Relaxed crystal structures

AgNbO3 (Cmcm), relaxed in HSE06:
{"group": "Cmcm", "cell": {"a": 7.816, "b": 7.861, "c": 7.872}, "sites": [["Ag", "4c", 0, 0.0026, 0.25], ["Ag", "4c", 0, 0.5041, 0.25], ["Nb", "8d", 0.25, 0.25, 0], ["O", "8e", 0.2163, 0, 0], ["O", "8f", 0, 0.2825, 0.0293], ["O", "8g", 0.2204, 0.7454, 0.25]]}

CuNbO3 (Cmcm), relaxed in HSE06:
{"group": "Cmcm", "cell": {"a": 7.5, "b": 7.644, "c": 7.679}, "sites": [["Cu", "4c", 0, -0.0304, 0.25], ["Cu", "4c", 0, 0.5071, 0.25], ["Nb", "8d", 0.25, 0.25, 0], ["O", "8e", 0.1831, 0, 0], ["O", "8f", 0, 0.311, 0.0598], ["O", "8g", 0.1886, 0.7288, 0.25]]}

CuTaO3 (Cmcm), relaxed in HSE06:
{"group": "Cmcm", "cell": {"a": 7.525, "b": 7.666, "c": 7.696}, "sites": [["Cu", "4c", 0, -0.0267, 0.25], ["Cu", "4c", 0, 0.507, 0.25], ["Ta", "8d", 0.25, 0.25, 0], ["O", "8e", 0.1847, 0, 0], ["O", "8f", 0, 0.3093, 0.0589], ["O", "8g", 0.1895, 0.7305, 0.25]]}
